Relaxed surfaces of Ni2FeSbO6 (Pna21)

Miller indices refer to the conventional cell with roughly a = 5.1 Å, b = 8.8 Å, c = 9.5 Å. A slab's termination, or an adsorbate's site, needn't be the most stable one. Unless it was free, the lattice is the bulk crystal's, which may come from another functional.

A (001) slab (8 Fe, 16 Ni, 48 O and 8 Sb atoms), relaxed in r2SCAN+U with the first 40 atoms held:
80
Lattice="5.2677 0 0 0 8.8731 0 0 0 32.1955" pbc="T T F"
Ni 1.702 5.865 11.832
Ni 4.336 7.445 11.832
O 0.868 1.399 12.85
O 3.502 3.038 12.85
O 3.512 5.888 12.77
O 0.878 7.421 12.77
O 0.832 4.477 12.971
O 3.466 8.833 12.971
Ni 4.317 1.466 13.939
Ni 1.684 2.971 13.939
Sb 4.395 4.573 13.858
Sb 1.761 8.737 13.858
O 2.47 1.409 15.002
O 5.103 3.028 15.002
O 0.154 0.1 15.094
O 2.788 4.336 15.094
O 5.155 5.924 15.188
O 2.521 7.385 15.188
Fe 1.705 5.757 15.664
Fe 4.339 7.553 15.664
Ni 0.928 1.428 16.532
Ni 3.562 3.009 16.532
O 4.392 1.456 17.471
O 1.758 2.98 17.471
O 1.787 5.822 17.548
O 4.42 7.488 17.548
O 1.805 0.04 17.666
O 4.438 4.396 17.666
Sb 3.508 0.138 18.556
Sb 0.875 4.299 18.556
Ni 3.584 5.894 18.637
Ni 0.951 7.415 18.637
O 0.165 5.847 19.695
O 2.799 7.463 19.695
O 2.47 4.535 19.805
O 5.104 8.774 19.805
O 2.745 1.491 19.88
O 0.111 2.945 19.88
Fe 0.931 1.318 20.357
Fe 3.565 3.119 20.357
Ni 0.767 1.332 7.595
Ni 3.401 3.105 7.595
O 4.207 1.441 7.968
O 1.574 2.996 7.968
O 4.44 4.482 8.185
O 1.776 5.828 8.209
O 4.41 7.482 8.209
O 1.806 8.828 8.185
Sb 0.856 4.438 9.15
Sb 3.49 8.872 9.15
Ni 3.525 5.948 9.198
Ni 0.891 7.362 9.198
O 2.704 1.483 10.374
O 0.07 2.954 10.374
O 2.458 4.469 10.414
O 0.109 5.853 10.382
O 2.743 7.457 10.382
O 5.092 8.841 10.414
Fe 0.917 1.362 10.966
Fe 3.551 3.075 10.966
Ni 1.705 5.915 21.152
Ni 4.339 7.395 21.152
O 0.877 1.38 22.205
O 3.511 3.057 22.205
O 0.85 4.641 22.437
O 3.475 5.958 22.361
O 0.842 7.352 22.361
O 3.484 8.669 22.437
Ni 4.33 1.469 23.388
Ni 1.697 2.969 23.388
Sb 4.353 4.446 23.417
Sb 1.72 8.865 23.417
Fe 1.64 5.841 23.955
Fe 4.274 7.47 23.955
O 2.574 1.45 24.298
O 5.208 2.988 24.298
O 0.059 0.042 24.451
O 2.693 4.396 24.451
O 5.108 5.88 24.597
O 2.475 7.43 24.597

A (010) slab (8 Fe, 16 Ni, 48 O and 8 Sb atoms), relaxed in r2SCAN+U:
80
Lattice="5.2677 0 0 -0.0006 9.3915 0 0 0 30.5655" pbc="T T F"
O 2.57 5.478 7.125
O 0.553 7.666 7.134
Ni 1.051 1.898 7.427
O 4.589 2.887 7.37
O 2.716 0.72 7.484
Ni 4.22 8.614 7.48
Fe 3.75 4.483 8.104
Sb 1.575 6.613 8.333
O 5.243 0.635 8.589
O 2.084 3.053 8.603
Sb 3.632 1.825 8.791
O 0.042 5.379 8.791
O 3.172 7.677 8.763
O 4.408 3.117 10.027
O 2.484 5.44 9.955
O 0.785 7.564 10.042
Fe 1.125 9.381 9.97
Ni 0.965 4.015 10.055
Ni 4.225 6.595 10.096
O 2.839 0.715 10.274
O 0.223 0.601 11.534
O 1.78 3.051 11.608
Ni 3.584 3.961 11.647
Ni 1.669 6.523 11.568
O 5.083 5.482 11.657
O 3.475 7.652 11.7
Fe 3.69 0.132 11.843
Sb 0.929 1.925 12.909
O 4.461 2.767 12.986
O 2.779 5.391 12.961
O 0.826 7.507 13.087
O 2.515 0.678 13.2
Sb 4.391 6.616 13.201
O 1.816 2.936 14.448
Fe 1.702 4.817 14.382
O 0.195 0.784 14.45
Ni 3.621 1.842 14.531
O 5.149 5.28 14.547
O 3.518 7.701 14.529
Ni 1.708 8.638 14.48
Ni 0.987 1.842 16.033
O 2.516 5.28 16.016
O 0.884 7.7 16.035
O 2.829 0.784 16.113
O 4.449 2.935 16.116
Ni 4.342 8.638 16.085
Fe 4.336 4.817 16.182
O 5.149 0.678 17.364
Sb 1.757 6.616 17.362
O 3.46 7.507 17.477
O 1.828 2.767 17.578
O 0.145 5.39 17.603
Sb 3.563 1.924 17.655
Fe 1.056 0.132 18.721
Ni 0.951 3.96 18.917
O 2.449 5.482 18.906
O 0.842 7.651 18.864
O 2.857 0.6 19.03
O 4.414 3.05 18.957
Ni 4.303 6.522 18.996
O 0.205 0.714 20.291
O 1.774 3.115 20.538
Ni 3.599 4.014 20.51
Ni 1.591 6.594 20.468
O 3.419 7.563 20.522
O 5.118 5.439 20.608
Fe 3.758 9.38 20.594
Sb 0.998 1.824 21.774
O 2.676 5.377 21.773
O 0.539 7.676 21.801
O 2.609 0.633 21.975
O 4.717 3.051 21.961
Sb 4.209 6.611 22.231
Fe 1.118 4.481 22.461
O 0.083 0.718 23.081
Ni 3.685 1.895 23.138
Ni 1.587 8.612 23.084
O 1.956 2.886 23.194
O 5.204 5.477 23.439
O 3.187 7.665 23.43

A (001) slab (8 Fe, 16 Ni, 48 O and 8 Sb atoms), relaxed in r2SCAN+U with the first 40 atoms held:
80
Lattice="5.2677 0 0 0 8.8731 0 0 0 32.1967" pbc="T T F"
Ni 0.928 1.428 11.84
Ni 3.562 3.009 11.84
O 4.391 1.456 12.779
O 1.758 2.98 12.779
O 1.786 5.822 12.856
O 4.42 7.488 12.856
O 1.804 0.04 12.975
O 4.438 4.396 12.975
Sb 3.508 0.138 13.864
Sb 0.874 4.299 13.864
Ni 3.584 5.894 13.946
Ni 0.95 7.415 13.946
O 0.165 5.847 15.004
O 2.798 7.463 15.004
O 2.47 4.535 15.113
O 5.103 8.774 15.113
O 2.744 1.491 15.189
O 0.111 2.945 15.189
Fe 0.931 1.318 15.665
Fe 3.564 3.119 15.665
Ni 1.702 5.865 16.532
Ni 4.336 7.445 16.532
O 0.868 1.399 17.55
O 3.502 3.038 17.55
O 3.512 5.888 17.469
O 0.878 7.421 17.469
O 0.832 4.477 17.67
O 3.466 8.833 17.67
Ni 4.317 1.466 18.639
Ni 1.684 2.971 18.639
Sb 4.395 4.573 18.558
Sb 1.761 8.737 18.558
O 2.47 1.409 19.702
O 5.103 3.028 19.702
O 0.154 0.1 19.794
O 2.788 4.336 19.794
O 5.155 5.924 19.888
O 2.521 7.385 19.888
Fe 1.705 5.757 20.364
Fe 4.339 7.553 20.364
Ni 1.867 5.769 7.602
Ni 4.501 7.541 7.603
O 3.695 5.876 7.975
O 1.061 7.433 7.975
O 3.462 0.047 8.185
O 0.861 1.398 8.213
O 3.495 3.039 8.213
O 0.828 4.39 8.185
Sb 1.779 0.005 9.152
Ni 4.386 1.509 9.204
Ni 1.752 2.928 9.204
Sb 4.413 4.432 9.152
O 0.157 0.035 10.397
O 2.523 1.417 10.388
O 5.156 3.02 10.388
O 2.791 4.402 10.397
O 5.193 5.911 10.384
O 2.559 7.399 10.384
Fe 1.718 5.804 10.973
Fe 4.351 7.506 10.973
Ni 0.923 1.481 21.159
Ni 3.557 2.955 21.159
O 1.794 5.799 22.21
O 4.428 7.511 22.21
O 4.415 1.514 22.358
O 1.781 2.923 22.358
O 1.783 0.212 22.451
O 4.417 4.224 22.451
Sb 3.558 0.008 23.423
Sb 0.924 4.429 23.423
Ni 3.572 5.887 23.39
Ni 0.938 7.423 23.389
Fe 1.011 1.402 23.968
Fe 3.645 3.034 23.968
O 0.066 5.89 24.292
O 2.7 7.419 24.292
O 2.572 4.469 24.472
O 5.206 8.841 24.472
O 2.805 1.448 24.605
O 0.171 2.989 24.605

A (110) slab (12 Fe, 24 Ni, 72 O and 12 Sb atoms), relaxed in r2SCAN+U:
120
Lattice="9.3915 0 0 0.0003 10.3189 0 0 0 29.3385" pbc="T T F"
O 7.049 8.781 6.969
Ni 7.66 7.028 7.395
O 8.692 5.388 7.505
O 2.55 4.996 8.435
O 6.258 5.868 8.375
O 6.345 0.911 8.594
O 8.66 2.829 8.627
Fe 4.178 5.98 8.609
O 4.066 7.777 8.572
Sb 7.38 9.674 8.605
Sb 7.556 4.383 8.781
Ni 0.849 5.944 8.784
O 8.648 7.965 8.886
O 8.767 0.024 9.923
Fe 4.48 8.868 9.928
O 6.247 3.618 9.973
Ni 2.82 3.781 10.042
Fe 9.265 1.868 10.068
O 1.727 2.041 10.126
O 8.701 5.373 10.095
O 6.425 8.814 10.123
O 4.002 0.346 10.213
Ni 5.479 1.771 10.165
O 1.679 7.089 10.198
Ni 7.505 7.081 10.289
Ni 0.563 8.703 10.291
O 4.073 5.426 10.461
O 3.916 2.739 11.423
Sb 2.741 1.051 11.563
O 1.778 4.642 11.598
Sb 2.81 6.424 11.644
O 4.073 7.981 11.579
O 1.636 9.774 11.588
O 6.571 1.125 11.668
O 8.752 2.853 11.666
Ni 5.422 4.57 11.666
Fe 9.295 4.64 11.729
Ni 7.531 9.745 11.7
O 6.574 6.221 11.761
O 8.606 8.014 11.815
O 4.074 0.269 13.004
O 1.919 1.956 13.08
Sb 7.485 2.095 13.058
Ni 2.863 3.683 13.101
O 3.904 5.427 13.062
O 1.852 7.19 13.121
O 8.615 0.401 13.238
O 6.378 3.668 13.156
Fe 4.574 8.799 13.18
O 6.47 8.798 13.222
Ni 0.743 8.852 13.15
O 8.789 5.474 13.325
Sb 7.467 7.024 13.266
Fe 4.568 1.319 14.46
O 8.729 2.719 14.549
O 8.72 8.045 14.485
Ni 0.774 1.226 14.558
O 6.459 1.276 14.621
Ni 2.844 6.328 14.618
O 1.692 9.792 14.643
O 1.758 4.556 14.722
O 6.393 6.336 14.689
Ni 7.545 9.794 14.719
O 4.018 3.088 14.77
Ni 5.471 4.582 14.766
O 4.009 8.078 14.838
Fe 9.259 4.489 14.875
O 4.097 0.33 16.006
O 3.921 5.408 16.094
O 1.769 7.331 16.13
Sb 2.767 9.104 16.066
O 1.676 2.146 16.171
Ni 7.561 2.133 16.225
O 6.62 3.856 16.244
Ni 5.443 7.275 16.177
Fe 9.264 7.334 16.154
O 6.552 8.938 16.212
O 8.599 0.385 16.278
Sb 2.787 3.715 16.272
O 8.769 5.543 16.327
O 3.912 8.115 17.511
Fe 4.603 1.169 17.603
Ni 2.832 6.388 17.627
O 1.875 9.909 17.57
Ni 0.715 1.242 17.658
O 4.063 2.956 17.656
O 1.877 4.683 17.667
O 6.336 6.357 17.742
Sb 7.507 9.705 17.694
O 6.475 1.165 17.753
Sb 7.438 4.758 17.766
O 8.765 8.147 17.755
O 8.612 3.067 17.906
O 8.781 0.382 18.881
Ni 5.258 7.421 19.036
Ni 2.812 9.04 19.038
O 8.707 5.46 19.113
O 6.373 9.036 19.134
O 3.985 0.431 19.225
O 6.425 3.777 19.201
Ni 0.775 4.033 19.16
O 1.722 7.332 19.216
Ni 7.519 2.018 19.296
Fe 4.568 3.941 19.26
O 1.545 2.188 19.351
O 4.055 5.783 19.399
Fe 9.168 7.254 19.407
O 3.948 8.165 20.442
Sb 2.849 1.422 20.547
Ni 5.544 10.179 20.546
O 3.956 2.977 20.691
O 1.634 4.903 20.734
Sb 2.675 6.455 20.724
Fe 8.871 10.141 20.725
O 8.754 8.343 20.763
O 7.24 0.805 20.899
O 1.543 10.27 20.984
O 3.989 0.422 21.817
Ni 2.957 9.103 21.933
O 2.35 7.349 22.361

A (011) slab (8 Fe, 16 Ni, 48 O and 8 Sb atoms), relaxed in r2SCAN+U with the first 30 atoms held:
80
Lattice="5.2677 0 0 -0.0006 12.9202 0 0 0 26.7575" pbc="T T F"
Fe 4.338 1.861 11.226
Fe 3.564 8.325 11.225
O 0.868 5.774 11.269
O 1.786 12.223 11.261
O 0.154 3.251 11.867
O 2.469 9.699 11.876
Ni 4.317 5.028 12.066
Ni 3.583 11.481 12.062
O 4.42 0.447 12.472
O 3.502 6.899 12.461
O 2.469 4.216 12.755
O 0.164 10.679 12.754
Ni 1.683 6.061 13.16
Ni 0.95 12.526 13.168
O 1.804 1.34 13.59
O 0.831 7.8 13.59
Ni 0.928 3.117 13.819
Ni 1.701 9.581 13.816
O 5.103 5.328 13.931
O 2.798 11.789 13.929
Sb 3.508 0.76 14.272
Sb 4.394 7.221 14.269
O 4.391 2.454 14.485
O 3.512 8.915 14.478
O 2.787 6.16 14.946
Ni 3.562 4.203 14.968
Ni 4.335 10.666 14.965
O 5.103 12.61 14.957
O 1.758 3.501 15.593
O 0.878 9.968 15.592
O 0.824 1.795 6.989
O 1.801 8.278 7.001
O 2.935 5.641 7.455
O 4.979 12.079 7.472
Ni 1.834 3.274 7.584
Ni 0.796 9.778 7.573
Sb 4.571 1.025 7.823
Sb 3.328 7.501 7.823
O 3.645 2.774 7.858
O 4.263 9.239 7.859
O 2.89 0.14 8.53
Ni 4.326 4.669 8.5
O 5.004 6.594 8.546
Ni 3.569 11.114 8.512
O 0.886 3.92 9.131
O 1.752 10.376 9.136
O 5.243 1.15 9.72
O 2.659 7.616 9.72
Fe 1.779 0.614 9.895
Fe 0.854 7.08 9.89
O 3.47 4.687 10.303
O 4.434 11.15 10.307
O 2.537 2.119 10.763
O 0.093 8.583 10.761
Sb 1.759 4 10.854
Sb 0.875 10.455 10.856
O 2.768 0.736 16.194
O 5.13 7.192 16.193
Fe 0.965 0.245 16.337
Fe 1.669 6.71 16.336
O 4.528 4.356 16.684
O 3.371 10.82 16.681
O 0.165 1.666 17.301
Sb 0.916 3.54 17.31
O 2.468 8.127 17.306
Sb 1.719 10 17.309
Fe 3.6 1.442 17.777
O 1.818 5.413 17.757
Fe 4.306 7.896 17.782
O 0.83 11.88 17.767
O 2.565 2.916 18.269
O 0.058 9.382 18.256
Ni 3.615 4.661 18.374
Ni 4.283 11.133 18.37
O 3.597 0.038 18.995
O 4.319 6.507 19.007
O 0.083 3.895 19.107
O 2.555 10.353 19.106
Ni 0.667 5.69 19.284
Ni 1.963 12.143 19.295
